Relaxed structures from a DFT study of these cases:
- an O vacancy with added Cl near the interface of amorphous Al2O3 on bixbyite In2O3(001)
- an O vacancy near the interface of amorphous Al2O3 on bixbyite In2O3(001)

They can include metastable forms and reference structures, such as a clean host or a free molecule. Learned potentials proposed many of the starting structures, and made any amorphous part.

A periodic cell (Al44In48O138), relaxed in r2SCAN:
230
Lattice="10.1571 0 0 0 10.1571 0 0 0 26.5713" pbc="T T T"
O 6.461 4.032 0.152
O 1.976 4.513 0.287
O 3.886 9.491 0.33
In 2.681 7.797 0.952
In 7.881 2.716 1.127
In 0.093 4.967 1.114
In 0.228 9.874 1.072
In 7.63 7.782 1.157
In 5.291 0.589 1.255
In 2.707 2.782 1.262
In 5.373 5.454 1.291
O 9.318 1.271 2.086
O 1.208 6.463 2.124
O 6.315 9.112 2.121
O 4.199 4.047 2.229
O 4.015 6.809 2.321
O 1.727 9.191 2.399
O 3.66 1.341 2.544
O 8.731 4.157 2.479
O 6.814 6.367 2.528
O 9.088 8.692 2.466
O 6.501 1.755 2.627
O 1.355 3.656 2.677
In 7.822 0.14 3.332
In 2.66 5.261 3.322
In 9.969 2.689 3.699
In 0.478 7.772 3.655
In 5.518 7.782 3.674
In 4.91 2.685 3.777
In 2.657 0.161 4.004
In 7.781 5.236 4.075
O 3.986 8.726 4.744
O 1.339 1.708 4.82
O 6.434 3.691 4.825
O 9.095 6.821 4.788
O 6.779 9.199 4.843
O 8.736 1.282 4.863
O 3.643 4.142 4.899
O 1.716 6.365 4.867
O 6.299 6.444 5.227
O 1.235 9.118 5.199
O 4.083 1.339 5.27
O 9.192 4.037 5.255
In 0.141 0.499 6.23
In 2.664 2.707 6.231
In 7.76 2.701 6.241
In 5.202 4.907 6.246
In 0.139 5.59 6.228
In 2.651 7.781 6.224
In 7.738 7.783 6.21
In 5.208 9.966 6.215
O 6.321 1.364 7.154
O 1.24 4.04 7.196
O 4.074 6.441 7.184
O 9.162 9.12 7.162
O 8.695 6.352 7.532
O 3.619 9.212 7.523
O 1.698 1.282 7.568
O 9.098 1.729 7.634
O 6.773 4.127 7.559
O 1.309 6.807 7.633
O 6.388 8.746 7.612
O 4.004 3.664 7.656
In 7.738 0.159 8.401
In 2.652 5.231 8.433
In 0.472 2.693 8.779
In 5.539 2.699 8.77
In 4.843 7.783 8.75
In 9.909 7.774 8.761
In 2.635 0.158 9.105
In 7.718 5.257 9.101
O 6.381 6.825 9.844
O 1.296 8.753 9.816
O 6.764 1.287 9.892
O 3.975 1.744 9.919
O 9.075 3.67 9.866
O 3.622 6.346 9.947
O 8.688 9.203 9.938
O 1.689 4.106 9.973
O 1.204 1.345 10.348
O 6.3 4.062 10.316
O 9.13 6.426 10.3
O 4.058 9.132 10.273
In 5.174 0.497 11.265
In 7.762 2.713 11.268
In 0.091 4.894 11.304
In 5.201 5.603 11.308
In 2.619 7.787 11.259
In 7.702 7.783 11.307
In 0.089 9.943 11.332
In 2.623 2.672 11.35
O 1.195 6.434 12.199
O 6.252 9.133 12.218
O 9.133 1.354 12.335
O 4.088 4.035 12.338
O 6.384 1.78 12.535
O 6.736 6.369 12.612
O 1.683 9.176 12.552
O 1.312 3.655 12.741
O 8.703 4.152 12.685
O 3.983 6.872 12.658
O 9.064 8.694 12.685
O 3.559 1.282 12.78
In 2.671 5.292 13.406
In 7.633 0.142 13.462
In 4.88 2.605 13.776
In 9.932 2.717 13.868
In 0.37 7.634 13.902
In 5.417 7.811 13.908
In 2.431 0.056 14.216
In 7.642 5.304 14.199
O 6.967 8.907 14.845
O 6.304 3.733 14.891
O 1.719 6.372 14.892
O 4.158 9.23 14.9
O 1.051 1.538 15.024
O 5.987 1.307 15.1
O 8.863 6.784 15.056
O 8.637 1.117 15.158
O 0.838 9.192 15.167
O 3.559 4.605 15.265
O 5.918 6.269 15.301
O 8.777 3.684 15.435
Al 7.363 2.341 15.687
Al 4.803 0.345 15.936
Al 5.191 4.792 15.885
Al 7.971 8.048 15.916
Al 10.056 0.266 15.992
O 3.417 1.432 16.087
O 1.204 3.829 16.239
Al 2.146 5.381 16.274
Al 1.88 2.183 16.576
Al 9.704 4.497 16.77
O 9.07 9.095 16.901
O 0.458 5.92 17.291
O 5.142 3.986 17.397
O 7.971 5.005 17.446
O 7.004 7.69 17.357
O 0.742 0.977 17.481
O 7.261 2.135 17.482
O 5.542 10.107 17.468
O 2.983 5.951 17.844
O 9.628 3.457 18.288
Al 5.845 8.592 18.332
O 2.39 2.871 18.358
Al 7.854 3.507 18.414
Al 7.492 6.363 18.35
O 1.194 8.179 18.429
Al 9.623 8.479 18.443
Al 4.125 3.277 18.545
Al 6.484 0.98 18.626
Al 1.428 6.359 18.664
O 4.223 8.156 18.827
Al 0.817 0.764 19.244
Al 0.945 3.527 19.226
O 5.984 6.337 19.198
Al 4.108 6.342 19.316
Al 2.635 8.68 19.318
O 4.972 1.851 19.42
O 8.787 7.126 19.413
O 6.79 9.523 19.506
O 2.491 0.221 19.73
O 9.647 9.763 19.652
O 6.888 3.951 19.787
O 4.05 4.522 19.835
O 1.13 5.102 19.941
O 7.707 1.537 20.021
O 2.444 7.102 20.197
O 0.452 2.17 20.284
Al 6.085 5.352 20.725
Al 8.138 9.976 20.679
Al 4.019 0.959 20.755
Al 6.534 2.59 20.947
O 4.678 6.478 21.21
Al 8.626 6.912 21.256
Al 3.844 4.021 21.503
Al 1.692 6.117 21.543
Al 9.301 2.316 21.561
O 3.184 2.352 21.617
O 7.457 5.742 21.74
O 5.622 1.217 21.756
O 7.847 8.464 21.78
O 3.775 9.514 21.772
O 5.542 3.976 21.889
O 10.106 6.276 22.025
O 9.122 0.602 22.052
O 7.8 2.977 22.137
Al 4.087 7.753 22.235
O 2.466 4.655 22.346
O 0.141 3.469 22.506
Al 1.791 2.857 22.769
O 2.466 7.314 22.787
O 1.468 1.004 22.953
Al 2.953 0.076 23.172
Al 7.008 4.2 23.192
Al 10.141 0.116 23.402
Al 9.972 5.044 23.379
Al 6.964 8.344 23.371
Al 5.771 1.205 23.508
O 5.25 7.802 23.586
O 0.145 8.609 23.933
O 6.934 10.057 24.015
O 4.134 0.97 24.119
O 6.213 2.747 24.207
O 8.488 4.714 24.209
O 6.183 5.436 24.168
O 8.003 7.426 24.43
O 1.702 3.221 24.545
O 0.941 5.894 24.512
Al 1.804 7.716 24.48
O 2.558 9.356 24.596
O 9.51 1.107 24.788
Al 4.875 6.39 24.899
O 4.126 4.594 25.209
Al 2.357 4.919 25.216
Al 7.534 5.867 25.271
Al 7.957 0.403 25.402
O 3.163 6.816 25.447
Al 9.493 7.839 25.403
Al 0.507 2.314 25.549
Al 5.268 3.283 25.599
Al 3.249 0.486 25.732
O 6.061 6.746 26.299
O 0.923 8.116 26.296
O 8.648 9.195 26.316
O 4.226 2.028 26.436
O 1.618 1.205 26.487
O 6.951 1.204 26.531
O 8.835 6.39 26.541
O 9.613 3.258 26.554
